Relaxed structures from a DFT study of an O vacancy near the interface of amorphous Al2O3 on amorphous InGaZnO4

They can include metastable forms and reference structures, such as a clean host or a free molecule. Learned potentials proposed many of the starting structures, and made any amorphous part.

A periodic cell (Al52Ga20In20O157Zn20), relaxed in r2SCAN:
269
Lattice="11 0 0 0 11 0 0 0 25.6374" pbc="T T T"
O 7.59 9.481 0.213
O 0.291 9.894 0.201
Ga 8.318 3.755 0.287
In 2.585 3.948 0.458
Zn 6.947 0.263 0.606
Zn 3.555 0.531 0.633
O 5.744 7.172 0.662
In 3.594 7.481 1.047
In 9.435 9.063 1.011
Ga 5.718 5.28 1.109
O 1.405 7.707 1.118
O 5.895 3.183 1.183
O 8.983 5.291 1.158
O 3.864 5.377 1.23
In 10.974 6.117 1.198
O 9.162 2.609 1.492
O 3.074 2.176 1.585
Zn 0.077 2.866 1.603
O 3.357 9.829 1.572
O 0.454 0.939 1.696
Zn 1.484 9.629 1.804
O 0.991 4.447 2.161
O 5.901 0.253 2.332
O 9.677 7.542 2.51
O 8.883 10.522 2.481
Ga 5.776 2.083 2.602
O 6.412 5.504 2.886
Zn 8.45 5.867 2.998
O 4.308 7.696 3.036
Ga 10.441 0.293 3.068
Zn 8.928 2.903 3.336
Ga 2.884 2.037 3.383
In 4.314 9.82 3.434
O 0.485 9.74 3.501
O 1.062 6.678 3.682
O 7.286 2.009 3.758
O 4.591 2.653 3.864
Ga 10.803 7.979 3.922
Ga 1.508 4.842 3.957
In 7.397 10.791 4.005
Zn 4.973 4.562 4.075
O 3.072 0.382 4.242
Zn 2.894 7.11 4.248
O 1.577 2.925 4.292
O 9.385 4.498 4.311
In 5.995 7.219 4.285
O 10.109 1.504 4.39
O 3.26 5.229 4.403
O 6.056 9.298 4.418
O 7.952 6.892 4.941
O 2.978 8.837 5.097
Zn 1.655 10.242 5.101
Zn 10.671 3.358 5.4
Ga 6.775 2.505 5.507
O 6.281 4.254 5.495
O 10.615 8.077 5.709
O 8.524 10.267 5.692
O 5.996 0.893 5.82
O 0.974 4.835 5.885
In 8.239 5.059 6.043
Zn 3.968 0.956 6.069
O 5.062 6.794 6.144
In 9.844 0.78 6.443
O 8.449 2.641 6.369
In 2.422 3.158 6.385
In 8.709 8.259 6.545
O 0.628 10.645 6.634
Zn 0.372 6.49 6.676
In 3.84 8.245 6.918
O 0.204 2.473 7.081
O 4.333 10.356 7.197
Zn 5.459 5.305 7.394
O 9.47 6.277 7.375
In 6.568 10.754 7.521
O 1.709 7.707 7.595
O 3.963 4.051 7.66
O 7.115 8.742 7.785
O 7.3 4.608 7.915
Ga 0.768 9.328 7.875
O 8.529 0.56 8.13
In 7.941 2.654 8.508
O 6.027 1.817 8.579
Ga 4.371 2.634 8.723
O 10.084 9.066 8.661
Zn 8.554 5.581 9.028
O 4.137 8.402 9.017
Ga 3.92 10.313 9.048
In 0.232 3.051 9.082
O 3.427 1.137 9.34
O 5.685 6.166 9.253
O 1.95 9.8 9.279
O 9.355 3.797 9.595
Zn 2.239 7.706 9.589
In 6.248 8.157 9.619
O 5.792 10.338 9.675
O 10.98 1.151 9.85
O 1.818 3.897 10.008
In 9.365 10.922 9.956
Zn 1.714 0.449 10.222
O 8.274 7.079 10.245
Ga 9.959 7.917 10.157
O 4.556 3.49 10.418
O 0.47 6.941 10.379
Zn 6.128 1.098 10.524
Ga 4.677 5.337 10.498
O 8.033 1.474 10.591
O 3.163 6.485 10.811
Ga 2.937 2.977 11.271
O 9.736 9.383 11.326
In 1.279 5.395 11.595
In 9.117 2.803 11.748
O 2.197 1.41 11.804
O 3.31 9.406 11.883
Zn 7.534 6.299 11.999
Ga 4.187 7.592 12.014
O 5.838 8.559 11.975
O 10.915 3.736 12.097
O 5.437 6 12.1
O 5.214 1.242 12.208
O 8.111 4.54 12.399
O 2.877 4.283 12.531
Zn 4.911 10.373 12.46
O 10.112 1.151 12.848
Ga 0.935 1.294 13.116
Ga 9.768 8.941 13.117
O 8.264 7.768 13.222
O 0.516 8.262 13.43
Ga 2.229 9.133 13.368
Zn 4.342 4.949 13.504
O 3.229 7.359 13.539
Ga 5.92 2.051 13.67
O 0.612 5.591 13.654
O 7.776 2.208 13.78
Ga 6.651 8.47 13.761
Al 10.973 3.995 13.862
O 5.859 3.852 14.007
O 1.468 10.764 13.97
Al 7.733 4.085 14.066
O 6.22 10.228 14.074
O 1.002 2.654 14.329
O 9.472 9.933 14.61
Al 0.637 6.967 14.663
In 9.281 1.061 14.821
O 9.463 3.877 14.82
O 7.448 5.601 15.039
O 3.104 9.26 15.116
O 5.726 7.643 15.23
Al 3.637 7.537 15.347
O 5.302 1.477 15.366
O 4.128 5.728 15.38
O 10.194 7.233 15.615
Al 1.943 10.458 15.699
Al 6.161 10.958 15.679
O 3.065 3.434 15.843
O 1.964 6.788 15.763
Al 5.828 5.724 15.858
Al 1.387 2.56 16.097
Al 2.465 5.079 16.131
Al 8.629 6.498 16.06
Al 9.827 8.976 16.077
O 7.808 0.303 16.231
O 2.241 1.039 16.304
O 10.529 1.895 16.416
Al 4.588 2.782 16.415
O 0.692 4.288 16.378
O 8.185 8.255 16.371
O 0.459 9.672 16.392
Al 9.845 3.598 16.664
O 5.745 4.117 16.779
O 5.517 9.778 16.805
Al 6.511 8.251 16.939
O 8.069 2.795 17.204
O 8.905 5.142 17.192
O 3.955 7.697 17.3
O 6.639 6.424 17.372
Al 7.283 4.297 17.626
O 2.713 10.187 17.684
Al 7.896 1.154 17.78
O 4.293 1.947 17.928
O 2.592 5.24 17.893
Al 4.181 9.34 17.858
O 1.525 2.559 18.105
Al 0.971 9.588 18.103
Al 2.628 1.075 18.152
Al 2.748 6.904 18.358
O 10.271 3.494 18.518
Al 1.121 4.336 18.504
O 6.481 0.544 18.648
O 1.376 7.959 18.577
O 10.173 9.089 18.559
Al 10.882 1.805 18.708
O 6.748 8.523 18.718
O 9.323 0.813 18.754
O 0.087 5.761 18.834
O 0.853 0.203 18.855
Al 7.198 6.802 19.145
Al 9.448 5.045 19.214
O 7.459 4.735 19.328
O 8.929 6.835 19.345
Al 10.684 7.434 19.271
Al 5.114 1.52 19.473
O 4.551 9.356 19.634
Al 9.476 10.301 19.657
Al 6.381 9.982 19.797
O 3.34 0.887 19.887
O 3.465 6.771 19.966
O 1.837 4.278 20.299
O 5.951 6.395 20.347
O 5.992 2.804 20.447
O 0.427 1.906 20.488
O 7.991 10.191 20.517
Al 0.966 0.189 20.735
Al 6.152 4.627 20.779
Al 4.851 7.77 20.752
O 2.064 9.752 20.842
O 5.57 0.357 20.88
O 9.778 4.705 20.936
Al 3.753 10.467 20.949
Al 2.942 5.469 21.029
O 0.116 7.458 20.993
O 10.438 10.352 21.089
Al 1.308 3.031 21.44
O 6.207 8.782 21.462
O 4.372 4.567 21.61
Al 6.607 1.659 21.808
Al 0.075 5.769 21.805
Al 1.674 8.161 21.764
O 3.626 8.271 22.011
Al 7.599 9.613 22.139
O 8.274 2.341 22.233
O 1.847 6.283 22.155
O 7.186 4.854 22.297
Al 8.872 4.2 22.378
O 1.004 0.438 22.544
O 2.694 2.456 22.466
O 0.466 3.994 22.626
O 3.874 10.937 22.752
Al 4.15 3.362 22.893
Al 10.612 10.218 22.875
O 6.997 0.099 23.006
O 9.063 9.064 22.994
O 5.621 2.4 23.112
O 9.791 5.926 23.078
Al 2.474 0.861 23.288
O 0.766 8.828 23.264
O 5.033 6.434 23.591
Al 4.159 7.906 23.628
Al 6.583 5.75 23.713
Al 5.356 10.822 23.727
Al 9.289 7.445 23.755
Al 8.717 1.719 23.85
O 9.999 0.519 24.176
O 9.325 3.542 24.186
O 7.592 7.151 24.195
Al 0.11 3.939 24.313
O 5.374 9.118 24.252
O 4.07 3.459 24.662
O 2.841 8.039 24.755
O 2.159 0.515 24.941
Al 5.729 2.649 25.011
Al 1.054 8.363 24.997
O 7.511 1.946 25.149
O 6.706 4.591 25.096
O 5.209 0.807 25.212
O 0.989 5.154 25.207
O 10.277 7.632 25.221
Al 6.575 8.215 25.203
O 0.613 2.565 25.294
Al 0.455 0.73 25.465

A periodic cell (Al52Ga20In20O157Zn20, charge +2), relaxed in HSE06:
269
Lattice="11 0 0 0 11 0 0 0 25.6374" pbc="T T T"
O 7.553 9.477 0.236
Ga 8.306 3.751 0.278
O 0.264 9.921 0.254
In 2.605 3.942 0.48
Zn 6.917 0.251 0.665
Zn 3.559 0.476 0.651
O 5.696 7.213 0.669
Ga 5.701 5.325 1.046
In 9.392 9.088 1.016
In 10.95 6.139 1.11
In 3.58 7.509 1.069
O 1.387 7.703 1.127
O 5.85 3.227 1.179
O 9.009 5.281 1.153
O 3.848 5.375 1.333
O 9.093 2.635 1.554
Zn 10.979 2.903 1.588
O 3.324 9.788 1.62
O 3.264 2.181 1.719
O 0.447 0.986 1.752
Zn 1.446 9.62 1.835
O 0.95 4.457 2.166
O 5.761 0.268 2.361
Ga 5.536 2.086 2.514
O 9.641 7.556 2.508
O 8.78 10.591 2.461
O 6.386 5.58 2.844
Zn 8.424 5.881 2.937
Ga 10.351 0.316 3.05
O 4.286 7.682 3.098
Zn 8.733 2.884 3.384
Ga 2.777 1.97 3.461
O 0.381 9.742 3.498
In 4.264 9.858 3.489
O 7.059 2.072 3.735
O 1.035 6.728 3.73
Zn 4.935 4.724 3.888
Ga 1.342 4.899 3.918
Ga 10.716 7.995 3.94
O 4.538 2.69 4.04
In 7.344 10.9 4.09
O 2.901 0.33 4.184
O 9.381 4.416 4.34
Zn 2.861 7.12 4.274
In 6.01 7.312 4.304
O 10.022 1.464 4.449
O 1.598 2.993 4.401
O 3.168 5.169 4.543
O 6.015 9.372 4.461
O 7.951 6.908 4.913
Zn 1.597 10.142 5.027
O 2.97 8.813 5.159
Ga 6.026 2.535 5.296
Zn 10.759 3.171 5.405
O 6.297 4.324 5.389
O 8.699 10.116 5.502
O 10.617 8.127 5.743
O 6.438 0.93 5.942
O 0.81 4.888 5.882
In 8.277 5.077 5.958
O 5.028 6.755 6.123
In 2.644 3.868 6.2
In 9.823 0.54 6.459
In 8.655 8.259 6.544
Zn 0.274 6.54 6.716
O 0.813 10.663 6.741
In 3.895 8.27 6.935
O 9.87 2.573 7.062
Zn 2.549 0.678 7.341
O 1.722 2.393 7.276
O 4.382 3.583 7.25
Zn 5.619 5.212 7.306
O 4.122 10.399 7.331
O 9.377 6.318 7.358
O 1.722 7.637 7.615
O 7.004 8.759 7.71
In 6.402 10.791 7.651
O 7.47 4.359 7.753
Ga 0.78 9.226 7.928
O 8.469 0.41 8.107
In 8.123 2.515 8.536
O 10.084 9.018 8.634
O 6.131 1.768 8.735
Ga 4.465 2.517 8.75
In 0.289 2.948 8.777
Zn 8.62 5.435 9.007
O 4.209 8.278 9.015
O 5.724 5.997 9.14
O 3.389 1.043 9.218
O 1.972 9.709 9.332
Ga 3.944 10.136 9.259
O 0.066 1.002 9.488
O 9.476 3.745 9.63
Zn 2.201 7.58 9.596
In 6.301 8.023 9.561
O 5.793 10.261 9.746
O 1.636 3.947 9.966
In 9.431 10.897 9.955
O 8.242 7.013 10.171
Ga 9.912 7.88 10.152
Zn 1.687 0.371 10.28
O 4.378 3.514 10.292
O 0.413 6.898 10.364
Ga 4.669 5.33 10.47
Zn 6.292 1.011 10.628
O 8.177 1.458 10.582
O 3.193 6.481 10.795
Ga 2.761 3.066 11.198
O 9.721 9.348 11.299
In 1.127 5.355 11.623
O 2.154 1.446 11.736
In 9.202 2.825 11.796
O 3.355 9.426 11.84
O 5.453 5.96 12.036
Zn 7.547 6.287 12.033
Ga 4.218 7.572 12.004
O 5.868 8.507 11.997
O 5.284 1.206 12.216
O 10.964 3.688 12.28
O 8.13 4.528 12.391
O 2.844 4.333 12.476
Zn 4.95 10.342 12.531
O 10.138 1.078 12.808
Ga 0.946 1.282 13.114
Ga 9.789 8.957 13.123
O 8.287 7.78 13.203
O 0.538 8.297 13.422
Ga 2.275 9.133 13.362
Zn 4.332 4.905 13.492
O 3.261 7.397 13.524
O 0.556 5.645 13.644
Ga 5.948 2.042 13.687
O 7.802 2.192 13.748
Ga 6.681 8.457 13.79
O 1.549 10.769 13.948
O 5.878 3.845 13.984
Al 0.067 4.022 14.091
Al 7.753 4.076 14.062
O 6.241 10.21 14.103
O 1.044 2.572 14.348
O 9.483 9.951 14.612
Al 0.64 7.006 14.665
In 9.301 1.078 14.816
O 9.436 3.821 14.846
O 7.469 5.605 15.032
O 3.133 9.261 15.118
O 5.746 7.633 15.242
Al 3.651 7.537 15.349
O 5.322 1.478 15.372
O 4.139 5.728 15.352
O 10.197 7.26 15.618
O 1.98 6.798 15.741
Al 1.973 10.459 15.699
Al 6.181 10.96 15.704
O 3.087 3.442 15.849
Al 5.84 5.727 15.846
Al 1.419 2.556 16.102
O 0.67 4.299 16.084
Al 2.452 5.08 16.107
Al 8.633 6.515 16.072
Al 9.837 8.994 16.081
O 7.823 0.344 16.235
O 2.261 1.035 16.325
Al 4.606 2.789 16.424
O 8.191 8.274 16.375
O 0.476 9.682 16.385
O 10.538 1.899 16.453
Al 9.823 3.592 16.673
O 5.764 4.127 16.768
O 5.534 9.774 16.82
Al 6.521 8.247 16.953
O 8.932 5.161 17.2
O 8.085 2.828 17.253
O 3.959 7.686 17.304
O 6.67 6.416 17.371
Al 7.291 4.34 17.631
O 2.729 10.185 17.691
Al 7.908 1.177 17.793
O 4.309 1.962 17.937
O 2.516 5.243 17.871
Al 4.19 9.331 17.862
O 1.542 2.608 18.071
Al 0.984 9.604 18.098
Al 2.644 1.085 18.155
Al 2.735 6.902 18.354
O 10.329 3.537 18.503
O 1.38 7.975 18.59
O 10.192 9.116 18.567
O 6.494 0.561 18.662
Al 10.897 1.816 18.66
Al 1.156 4.332 18.655
O 6.733 8.513 18.733
O 0.879 0.228 18.844
O 9.337 0.837 18.761
O 0.125 5.772 18.918
Al 9.463 5.072 19.216
Al 7.21 6.803 19.16
O 7.465 4.767 19.338
O 8.947 6.854 19.333
Al 10.696 7.463 19.29
Al 5.126 1.538 19.479
O 4.552 9.374 19.644
Al 9.489 10.326 19.659
Al 6.385 9.993 19.799
O 3.352 0.913 19.89
O 3.477 6.76 19.954
O 1.894 4.264 20.354
O 5.965 6.415 20.375
O 0.46 1.936 20.459
O 5.988 2.831 20.469
O 8 10.192 20.509
Al 0.976 0.221 20.729
Al 4.854 7.791 20.744
Al 6.163 4.65 20.797
O 5.579 0.382 20.895
O 9.771 4.73 20.946
O 2.074 9.786 20.872
Al 3.762 10.501 20.947
O 0.101 7.505 21.02
Al 2.96 5.5 21.067
O 10.446 10.394 21.093
Al 1.314 3.022 21.477
O 6.199 8.817 21.474
O 4.385 4.603 21.664
Al 6.605 1.691 21.814
Al 0.059 5.802 21.803
Al 1.667 8.189 21.773
O 3.616 8.246 22.015
Al 7.602 9.642 22.132
O 1.823 6.3 22.154
O 8.269 2.367 22.256
O 7.196 4.867 22.318
Al 8.885 4.211 22.391
O 2.694 2.472 22.516
O 0.994 0.488 22.552
O 0.439 3.988 22.633
O 3.872 10.952 22.761
Al 4.151 3.378 22.914
Al 10.614 10.253 22.872
O 7.02 0.133 23.019
O 9.063 9.096 22.997
O 5.61 2.398 23.138
O 9.796 5.945 23.098
Al 2.472 0.864 23.306
O 0.769 8.874 23.286
Al 4.149 7.935 23.638
Al 6.594 5.778 23.713
O 5.049 6.477 23.667
Al 9.289 7.476 23.745
Al 5.367 10.855 23.715
Al 8.688 1.712 23.86
O 10 0.545 24.204
O 9.332 3.542 24.221
O 7.599 7.177 24.207
O 5.361 9.155 24.248
Al 0.119 3.93 24.319
O 4.071 3.48 24.691
O 2.837 8.066 24.783
O 2.154 0.535 24.973
Al 5.718 2.642 25.018
Al 1.05 8.406 25.008
O 6.714 4.637 25.12
O 5.204 0.81 25.232
O 7.496 1.97 25.174
O 1.017 5.129 25.221
O 10.27 7.67 25.225
Al 6.543 8.226 25.182
O 0.634 2.582 25.345
Al 0.447 0.747 25.489

A periodic cell (Al52Ga20In20O157Zn20, charge +1, net moment 1 μB), relaxed in HSE06:
269
Lattice="11 0 0 0 11 0 0 0 25.6374" pbc="T T T"
O 7.568 9.452 0.228
O 0.264 9.875 0.181
Ga 8.317 3.746 0.259
In 2.59 3.935 0.44
Zn 6.91 0.236 0.574
Zn 3.532 0.548 0.613
O 5.719 7.166 0.661
In 3.575 7.455 1.022
In 9.42 9.041 0.981
Ga 5.698 5.274 1.102
O 8.979 5.279 1.138
O 1.394 7.687 1.092
O 5.869 3.172 1.19
O 3.843 5.362 1.237
In 10.957 6.101 1.157
O 9.15 2.616 1.484
Zn 0.07 2.846 1.544
O 3.03 2.181 1.6
O 3.34 9.849 1.573
O 0.433 0.918 1.665
Zn 1.467 9.621 1.759
O 0.938 4.432 2.181
O 5.91 0.255 2.334
O 9.68 7.527 2.479
O 8.903 10.475 2.494
Ga 5.8 2.078 2.611
O 6.374 5.511 2.891
Zn 8.426 5.857 2.957
O 4.281 7.681 3.019
Ga 10.445 0.283 3.05
Zn 8.943 2.891 3.323
Ga 2.895 2.045 3.396
In 4.298 9.799 3.394
O 0.502 9.739 3.482
O 1.083 6.697 3.669
O 7.308 1.979 3.768
O 4.606 2.623 3.881
Ga 1.459 4.853 3.936
Ga 10.808 7.979 3.873
In 7.41 10.762 3.969
Zn 4.952 4.543 4.095
O 3.09 0.387 4.274
O 9.314 4.505 4.311
Zn 2.902 7.083 4.257
In 5.97 7.234 4.258
O 10.14 1.494 4.386
O 1.632 2.929 4.365
O 6.031 9.313 4.387
O 3.215 5.178 4.487
O 7.914 6.936 4.919
O 3.001 8.827 5.098
Zn 1.641 10.189 5.093
Ga 6.878 2.517 5.513
Zn 10.546 3.381 5.487
O 6.304 4.236 5.489
O 10.581 8.11 5.653
O 8.507 10.287 5.684
O 0.858 4.898 5.834
Zn 4.123 0.813 5.933
O 6.082 0.937 5.901
In 8.202 5.136 6.022
O 5.04 6.768 6.115
In 9.872 0.752 6.423
O 8.559 2.653 6.375
In 2.32 3.376 6.359
In 8.687 8.281 6.489
O 0.642 10.646 6.638
Zn 0.332 6.568 6.667
In 3.855 8.238 6.91
O 0.355 2.53 7.098
O 4.39 10.334 7.177
O 9.433 6.327 7.342
Zn 5.458 5.265 7.367
O 3.99 3.853 7.523
O 1.702 7.734 7.589
In 6.634 10.755 7.564
O 7.142 8.74 7.776
O 7.316 4.597 7.887
Ga 0.789 9.364 7.918
O 8.59 0.581 8.13
In 7.981 2.66 8.516
O 6.086 1.825 8.648
O 10.117 9.105 8.708
Ga 4.417 2.587 8.767
Zn 8.577 5.582 9.004
O 4.167 8.398 8.984
Ga 3.964 10.299 9.022
In 0.242 3.037 9.124
O 5.631 6.138 9.203
O 3.437 1.105 9.267
O 1.999 9.794 9.291
O 9.379 3.806 9.568
Zn 2.235 7.718 9.594
In 6.257 8.121 9.587
O 5.832 10.317 9.651
O 0.053 1.122 9.814
O 1.794 3.956 10.007
In 9.429 10.933 9.971
O 8.262 7.078 10.228
Ga 9.943 7.938 10.182
Zn 1.783 0.44 10.255
O 4.495 3.526 10.392
O 0.449 6.954 10.387
Ga 4.656 5.367 10.511
Zn 6.223 1.038 10.565
O 8.113 1.472 10.6
O 3.164 6.53 10.818
Ga 2.887 3.051 11.282
O 9.717 9.39 11.353
In 1.246 5.437 11.62
O 2.207 1.462 11.809
In 9.118 2.795 11.821
O 3.306 9.424 11.921
Zn 7.545 6.303 12.019
Ga 4.188 7.617 12.032
O 5.835 8.563 11.984
O 10.914 3.746 12.108
O 5.442 6.011 12.083
O 5.276 1.231 12.213
O 8.118 4.54 12.414
O 2.871 4.357 12.523
Zn 4.9 10.38 12.52
O 10.141 1.166 12.886
Ga 0.964 1.308 13.148
Ga 9.764 8.944 13.149
O 8.256 7.781 13.227
Ga 2.227 9.128 13.402
Zn 4.354 4.968 13.518
O 0.513 8.27 13.458
O 3.241 7.366 13.555
Ga 5.939 2.057 13.686
O 0.575 5.614 13.656
O 7.795 2.215 13.784
Ga 6.647 8.474 13.778
Al 10.976 4.006 13.88
O 5.87 3.856 14.002
O 1.494 10.776 13.984
Al 7.74 4.096 14.083
O 6.212 10.226 14.1
O 1.028 2.682 14.336
O 9.473 9.937 14.638
Al 0.623 6.971 14.691
In 9.285 1.058 14.843
O 9.466 3.886 14.83
O 7.451 5.607 15.054
O 3.097 9.254 15.135
O 5.729 7.642 15.242
O 5.308 1.484 15.37
O 4.135 5.73 15.393
Al 3.635 7.533 15.364
O 10.183 7.239 15.642
Al 1.948 10.46 15.721
Al 6.159 10.963 15.7
O 1.964 6.777 15.766
O 3.071 3.438 15.858
Al 5.832 5.726 15.873
Al 1.39 2.568 16.111
Al 2.47 5.077 16.148
Al 8.615 6.507 16.093
Al 9.826 8.978 16.11
O 7.802 0.321 16.238
O 2.241 1.045 16.314
O 10.529 1.902 16.404
Al 4.591 2.785 16.427
O 0.695 4.292 16.387
O 8.179 8.265 16.389
O 0.463 9.672 16.398
Al 9.846 3.598 16.673
O 5.752 4.118 16.784
O 5.516 9.779 16.818
Al 6.505 8.251 16.951
O 8.074 2.8 17.218
O 8.907 5.139 17.205
O 3.95 7.697 17.307
O 6.652 6.422 17.376
Al 7.286 4.299 17.634
O 2.711 10.19 17.684
Al 7.896 1.161 17.79
O 4.295 1.946 17.933
O 2.586 5.243 17.905
Al 4.175 9.339 17.861
O 1.522 2.558 18.11
Al 0.971 9.588 18.107
Al 2.629 1.078 18.156
Al 2.741 6.906 18.365
O 10.276 3.494 18.522
Al 1.115 4.336 18.506
O 10.167 9.086 18.541
O 1.371 7.961 18.586
O 6.482 0.549 18.656
Al 10.886 1.805 18.717
O 6.726 8.511 18.73
O 9.327 0.813 18.75
O 0.086 5.76 18.843
O 0.849 0.199 18.86
Al 9.446 5.048 19.211
Al 7.194 6.794 19.153
O 7.448 4.741 19.334
O 8.926 6.834 19.339
Al 10.679 7.433 19.27
Al 5.111 1.516 19.476
O 4.544 9.361 19.636
Al 9.476 10.298 19.645
Al 6.375 9.981 19.799
O 3.344 0.884 19.884
O 3.467 6.769 19.966
O 1.839 4.277 20.299
O 5.95 6.396 20.362
O 0.431 1.899 20.491
O 5.977 2.81 20.452
O 7.991 10.181 20.504
Al 0.957 0.181 20.735
Al 4.85 7.774 20.745
Al 6.144 4.629 20.785
O 2.06 9.751 20.845
O 5.573 0.362 20.886
O 9.766 4.704 20.933
Al 3.746 10.465 20.942
Al 2.938 5.47 21.028
O 0.106 7.456 20.99
O 10.432 10.342 21.08
Al 1.308 3.03 21.433
O 6.197 8.796 21.461
O 4.363 4.569 21.626
Al 6.598 1.669 21.799
Al 0.068 5.764 21.79
Al 1.666 8.154 21.752
O 3.62 8.264 22.005
O 1.835 6.282 22.144
Al 7.596 9.618 22.126
O 8.26 2.345 22.225
O 7.175 4.848 22.306
Al 8.864 4.2 22.372
O 0.986 0.425 22.544
O 2.682 2.446 22.47
O 0.461 3.993 22.612
O 3.865 10.934 22.742
Al 4.142 3.347 22.887
Al 10.6 10.202 22.861
O 7.008 0.105 23.006
O 9.05 9.053 22.985
O 5.608 2.382 23.114
O 9.787 5.914 23.071
Al 2.459 0.846 23.275
O 0.754 8.816 23.253
O 5.037 6.455 23.62
Al 4.155 7.921 23.619
Al 6.574 5.744 23.717
Al 9.28 7.433 23.736
Al 5.354 10.832 23.701
Al 8.688 1.698 23.83
O 9.975 0.505 24.161
O 9.316 3.531 24.177
O 7.59 7.137 24.199
O 5.371 9.13 24.243
Al 0.102 3.916 24.291
O 4.065 3.449 24.659
O 2.838 8.043 24.752
O 2.141 0.497 24.927
Al 5.723 2.642 25.009
Al 1.043 8.354 24.975
O 7.499 1.946 25.144
O 6.689 4.585 25.108
O 5.197 0.8 25.203
O 0.986 5.104 25.219
O 10.271 7.615 25.203
Al 6.553 8.196 25.186
O 0.6 2.538 25.264
Al 0.432 0.71 25.429
